Relaxed point defects in HfMgSe3 (Fddd)

Each is one defect in a periodic cell, named by the atoms that it adds and removes. Nearby atoms may have rearranged, and its site needn't be the most stable one. Unless it was free, the lattice is the bulk crystal's, which may come from another functional.

One interstitial Ag atom (AgHf4Mg4Se12), relaxed in r2SCAN+rVV10 with the lattice free:
21
Lattice="-5.4723 0.0051 11.3554 -0.0036 3.882 11.3554 0 -0.0001 -22.7109" pbc="T T T"
Se -2.731 0.003 -17.013
Se -2.777 0.076 -13.276
Hf -5.465 0.079 -9.511
Se -2.77 0.135 -9.517
Hf -2.731 2.017 -7.574
Se -0.075 2.048 -7.552
Se -2.726 0.149 -5.658
Mg -5.465 0.079 -5.632
Se -5.407 2.03 -3.759
Se -0.054 2.004 -3.759
Hf -2.731 2.017 -3.7
Se -2.68 0.076 -1.92
Mg -2.731 2.017 -0.075
Se -5.462 2.071 0.001
Se -2.688 0.017 1.839
Ag -2.731 2.017 3.753
Mg -5.465 0.079 5.758
Hf -5.465 0.079 9.449
Mg -2.731 2.017 11.27
Se -5.472 1.968 11.356
Se -5.386 1.987 15.159
